Relaxed crystal structures

LiSr2H4 (I4/mmm), relaxed in r2SCAN:
{"group": "I4/mmm", "cell": {"a": 3.875, "c": 13.084}, "sites": [["Sr", "4e", 0, 0, 0.3593], ["Li", "2a", 0, 0, 0], ["H", "4c", 0, 0.5, 0], ["H", "4e", 0, 0, 0.163]]}

LiLa2H4 (I4/mmm), relaxed in r2SCAN:
{"group": "I4/mmm", "cell": {"a": 3.777, "c": 13.114}, "sites": [["La", "4e", 0, 0, 0.3481], ["Li", "2a", 0, 0, 0], ["H", "4c", 0, 0.5, 0], ["H", "4e", 0, 0, 0.1593]]}

LiCa2H4 (I4/mmm), relaxed in r2SCAN:
{"group": "I4/mmm", "cell": {"a": 3.665, "c": 12.156}, "sites": [["Ca", "4e", 0, 0, 0.3576], ["Li", "2a", 0, 0, 0], ["H", "4c", 0, 0.5, 0], ["H", "4e", 0, 0, 0.1673]]}

K2CaH4 (I4/mmm), relaxed in r2SCAN:
{"group": "I4/mmm", "cell": {"a": 4.401, "c": 14.151}, "sites": [["K", "4e", 0, 0, 0.3514], ["Ca", "2a", 0, 0, 0], ["H", "4c", 0, 0.5, 0], ["H", "4e", 0, 0, 0.1617]]}

K2ScH4 (I4/mmm), relaxed in r2SCAN:
{"group": "I4/mmm", "cell": {"a": 4.078, "c": 14.063}, "sites": [["K", "4e", 0, 0, 0.348], ["Sc", "2a", 0, 0, 0], ["H", "4c", 0, 0.5, 0], ["H", "4e", 0, 0, 0.1477]]}
